Relaxed structures: Y2C3N6

Biaxial strain was applied to Y2C3N6 in the (001) plane. Positive strain is tensile. The atoms and the rest of the lattice relaxed, so that the only stress is the imposed one.

Y2C3N6 (C2/m), -1.5% biaxial strain in the (001) plane, relaxed in HSE06 (our DFT code):
{"group": "C2/m", "cell": {"a": 14.084, "b": 3.735, "c": 5.225, "beta": 95.51}, "sites": [["C", "2a", 0, 0, 0], ["C", "4i", 0.1716, 0.5, 0.0954], ["N", "4i", 0.0122, 0, 0.234], ["N", "4i", 0.1568, 0.5, 0.8653], ["N", "4i", 0.1899, 0.5, 0.3319], ["Y", "4i", 0.1342, 0, 0.5704]]}

Y2C3N6 (C2/m), -1.5% biaxial strain in the (001) plane, relaxed in PBEsol (our DFT code):
{"group": "C2/m", "cell": {"a": 13.917, "b": 3.692, "c": 5.235, "beta": 95.03}, "sites": [["C", "2a", 0, 0, 0], ["C", "4i", 0.1716, 0.5, 0.0967], ["N", "4i", 0.0137, 0, 0.235], ["N", "4i", 0.1565, 0.5, 0.8653], ["N", "4i", 0.1903, 0.5, 0.334], ["Y", "4i", 0.1341, 0, 0.5714]]}

Y2C3N6 (C2/m), -1.5% biaxial strain in the (001) plane, relaxed in r2SCAN (our DFT code):
{"group": "C2/m", "cell": {"a": 14.083, "b": 3.722, "c": 5.243, "beta": 95.42}, "sites": [["C", "2a", 0, 0, 0], ["C", "4i", 0.1716, 0.5, 0.096], ["N", "4i", 0.0127, 0, 0.2338], ["N", "4i", 0.157, 0.5, 0.8658], ["N", "4i", 0.1899, 0.5, 0.3321], ["Y", "4i", 0.1341, 0, 0.5713]]}

Y2C3N6 (C2/m), -1.5% biaxial strain in the (001) plane, relaxed in HISS (our DFT code):
{"group": "C2/m", "cell": {"a": 14.015, "b": 3.719, "c": 5.212, "beta": 95.29}, "sites": [["C", "2a", 0, 0, 0], ["C", "4i", 0.1716, 0.5, 0.096], ["N", "4i", 0.0125, 0, 0.2328], ["N", "4i", 0.1569, 0.5, 0.8671], ["N", "4i", 0.1898, 0.5, 0.3314], ["Y", "4i", 0.1343, 0, 0.5707]]}

Y2C3N6 (C2/m), -1.5% biaxial strain in the (001) plane, relaxed in LDA (CP2K):
{"group": "C2/m", "cell": {"a": 13.723, "b": 3.629, "c": 5.211, "beta": 94.66}, "sites": [["C", "2a", 0, 0, 0], ["C", "4i", 0.1717, 0.5, 0.0975], ["N", "4i", 0.0144, 0, 0.235], ["N", "4i", 0.1564, 0.5, 0.8659], ["N", "4i", 0.1907, 0.5, 0.3346], ["Y", "4i", 0.1338, 0, 0.5714]]}

Y2C3N6 (C2/m), -3% biaxial strain in the (001) plane, relaxed in HSE06 (our DFT code):
{"group": "C2/m", "cell": {"a": 13.869, "b": 3.678, "c": 5.25, "beta": 95.02}, "sites": [["C", "2a", 0, 0, 0], ["C", "4i", 0.1716, 0.5, 0.097], ["N", "4i", 0.013, 0, 0.2324], ["N", "4i", 0.1572, 0.5, 0.8687], ["N", "4i", 0.1898, 0.5, 0.3321], ["Y", "4i", 0.1341, 0, 0.5713]]}

Y2C3N6 (C2/m), -3% biaxial strain in the (001) plane, relaxed in PBEsol (our DFT code):
{"group": "C2/m", "cell": {"a": 13.705, "b": 3.635, "c": 5.263, "beta": 94.58}, "sites": [["C", "2a", 0, 0, 0], ["C", "4i", 0.1715, 0.5, 0.0981], ["N", "4i", 0.0146, 0, 0.2332], ["N", "4i", 0.1568, 0.5, 0.8685], ["N", "4i", 0.1902, 0.5, 0.3339], ["Y", "4i", 0.1339, 0, 0.5723]]}

Y2C3N6 (C2/m), -3% biaxial strain in the (001) plane, relaxed in r2SCAN (our DFT code):
{"group": "C2/m", "cell": {"a": 13.869, "b": 3.665, "c": 5.27, "beta": 94.97}, "sites": [["C", "2a", 0, 0, 0], ["C", "4i", 0.1716, 0.5, 0.0975], ["N", "4i", 0.0135, 0, 0.2322], ["N", "4i", 0.1573, 0.5, 0.869], ["N", "4i", 0.1898, 0.5, 0.3321], ["Y", "4i", 0.1339, 0, 0.5722]]}

Y2C3N6 (C2/m), -3% biaxial strain in the (001) plane, relaxed in HISS (our DFT code):
{"group": "C2/m", "cell": {"a": 13.802, "b": 3.663, "c": 5.238, "beta": 94.83}, "sites": [["C", "2a", 0, 0, 0], ["C", "4i", 0.1716, 0.5, 0.0974], ["N", "4i", 0.0134, 0, 0.2312], ["N", "4i", 0.1572, 0.5, 0.8703], ["N", "4i", 0.1897, 0.5, 0.3315], ["Y", "4i", 0.1342, 0, 0.5717]]}

Y2C3N6 (C2/m), -3% biaxial strain in the (001) plane, relaxed in LDA (CP2K):
{"group": "C2/m", "cell": {"a": 13.514, "b": 3.574, "c": 5.24, "beta": 94.24}, "sites": [["C", "2a", 0, 0, 0], ["C", "4i", 0.1716, 0.5, 0.0987], ["N", "4i", 0.0153, 0, 0.2332], ["N", "4i", 0.1568, 0.5, 0.869], ["N", "4i", 0.1905, 0.5, 0.3343], ["Y", "4i", 0.1336, 0, 0.5723]]}

Y2C3N6 (C2/m), -4.5% biaxial strain in the (001) plane, relaxed in HSE06 (our DFT code):
{"group": "C2/m", "cell": {"a": 13.655, "b": 3.621, "c": 5.278, "beta": 94.57}, "sites": [["C", "2a", 0, 0, 0], ["C", "4i", 0.1715, 0.5, 0.0985], ["N", "4i", 0.014, 0, 0.2307], ["N", "4i", 0.1574, 0.5, 0.8719], ["N", "4i", 0.1897, 0.5, 0.3321], ["Y", "4i", 0.1339, 0, 0.5723]]}

Y2C3N6 (C2/m), -4.5% biaxial strain in the (001) plane, relaxed in PBEsol (our DFT code):
{"group": "C2/m", "cell": {"a": 13.494, "b": 3.579, "c": 5.293, "beta": 94.18}, "sites": [["C", "2a", 0, 0, 0], ["C", "4i", 0.1715, 0.5, 0.0993], ["N", "4i", 0.0156, 0, 0.2314], ["N", "4i", 0.1571, 0.5, 0.8715], ["N", "4i", 0.19, 0.5, 0.3336], ["Y", "4i", 0.1336, 0, 0.5732]]}

Y2C3N6 (C2/m), -4.5% biaxial strain in the (001) plane, relaxed in r2SCAN (our DFT code):
{"group": "C2/m", "cell": {"a": 13.654, "b": 3.609, "c": 5.298, "beta": 94.54}, "sites": [["C", "2a", 0, 0, 0], ["C", "4i", 0.1716, 0.5, 0.0988], ["N", "4i", 0.0144, 0, 0.2305], ["N", "4i", 0.1576, 0.5, 0.8722], ["N", "4i", 0.1897, 0.5, 0.332], ["Y", "4i", 0.1337, 0, 0.5731]]}

Y2C3N6 (C2/m), -4.5% biaxial strain in the (001) plane, relaxed in HISS (our DFT code):
{"group": "C2/m", "cell": {"a": 13.589, "b": 3.606, "c": 5.266, "beta": 94.4}, "sites": [["C", "2a", 0, 0, 0], ["C", "4i", 0.1715, 0.5, 0.0988], ["N", "4i", 0.0143, 0, 0.2295], ["N", "4i", 0.1574, 0.5, 0.8735], ["N", "4i", 0.1896, 0.5, 0.3314], ["Y", "4i", 0.1339, 0, 0.5726]]}

Y2C3N6 (C2/m), -4.5% biaxial strain in the (001) plane, relaxed in LDA (CP2K):
{"group": "C2/m", "cell": {"a": 13.306, "b": 3.519, "c": 5.271, "beta": 93.84}, "sites": [["C", "2a", 0, 0, 0], ["C", "4i", 0.1715, 0.5, 0.0999], ["N", "4i", 0.0163, 0, 0.2312], ["N", "4i", 0.157, 0.5, 0.8721], ["N", "4i", 0.1904, 0.5, 0.3339], ["Y", "4i", 0.1333, 0, 0.5733]]}

Y2C3N6 (C2/m), -4.5% biaxial strain in the (001) plane, other dimensions held, relaxed in HSE06 (our DFT code):
{"group": "C2/m", "cell": {"a": 13.655, "b": 3.621, "c": 5.2, "beta": 95.8}, "sites": [["C", "2a", 0, 0, 0], ["C", "4i", 0.1713, 0.5, 0.0976], ["N", "4i", 0.0134, 0, 0.2342], ["N", "4i", 0.1574, 0.5, 0.867], ["N", "4i", 0.1895, 0.5, 0.3345], ["Y", "4i", 0.1342, 0, 0.5728]]}

Y2C3N6 (C2/m), -4.5% biaxial strain in the (001) plane, other dimensions held, relaxed in PBEsol (our DFT code):
{"group": "C2/m", "cell": {"a": 13.493, "b": 3.579, "c": 5.207, "beta": 95.28}, "sites": [["C", "2a", 0, 0, 0], ["C", "4i", 0.1712, 0.5, 0.0991], ["N", "4i", 0.0152, 0, 0.2351], ["N", "4i", 0.1569, 0.5, 0.8671], ["N", "4i", 0.1899, 0.5, 0.3367], ["Y", "4i", 0.1339, 0, 0.5742]]}

Y2C3N6 (C2/m), -4.5% biaxial strain in the (001) plane, other dimensions held, relaxed in r2SCAN (our DFT code):
{"group": "C2/m", "cell": {"a": 13.654, "b": 3.609, "c": 5.217, "beta": 95.69}, "sites": [["C", "2a", 0, 0, 0], ["C", "4i", 0.1713, 0.5, 0.0982], ["N", "4i", 0.0139, 0, 0.234], ["N", "4i", 0.1575, 0.5, 0.8675], ["N", "4i", 0.1896, 0.5, 0.3346], ["Y", "4i", 0.134, 0, 0.5737]]}

Y2C3N6 (C2/m), -4.5% biaxial strain in the (001) plane, other dimensions held, relaxed in HISS (our DFT code):
{"group": "C2/m", "cell": {"a": 13.589, "b": 3.606, "c": 5.187, "beta": 95.56}, "sites": [["C", "2a", 0, 0, 0], ["C", "4i", 0.1713, 0.5, 0.0981], ["N", "4i", 0.0138, 0, 0.233], ["N", "4i", 0.1573, 0.5, 0.8687], ["N", "4i", 0.1895, 0.5, 0.3338], ["Y", "4i", 0.1342, 0, 0.5732]]}

Y2C3N6 (C2/m), -4.5% biaxial strain in the (001) plane, other dimensions held, relaxed in LDA (CP2K):
{"group": "C2/m", "cell": {"a": 13.304, "b": 3.519, "c": 5.182, "beta": 94.9}, "sites": [["C", "2a", 0, 0, 0], ["C", "4i", 0.1713, 0.5, 0.0999], ["N", "4i", 0.0161, 0, 0.235], ["N", "4i", 0.1568, 0.5, 0.8678], ["N", "4i", 0.1903, 0.5, 0.3372], ["Y", "4i", 0.1335, 0, 0.5744]]}
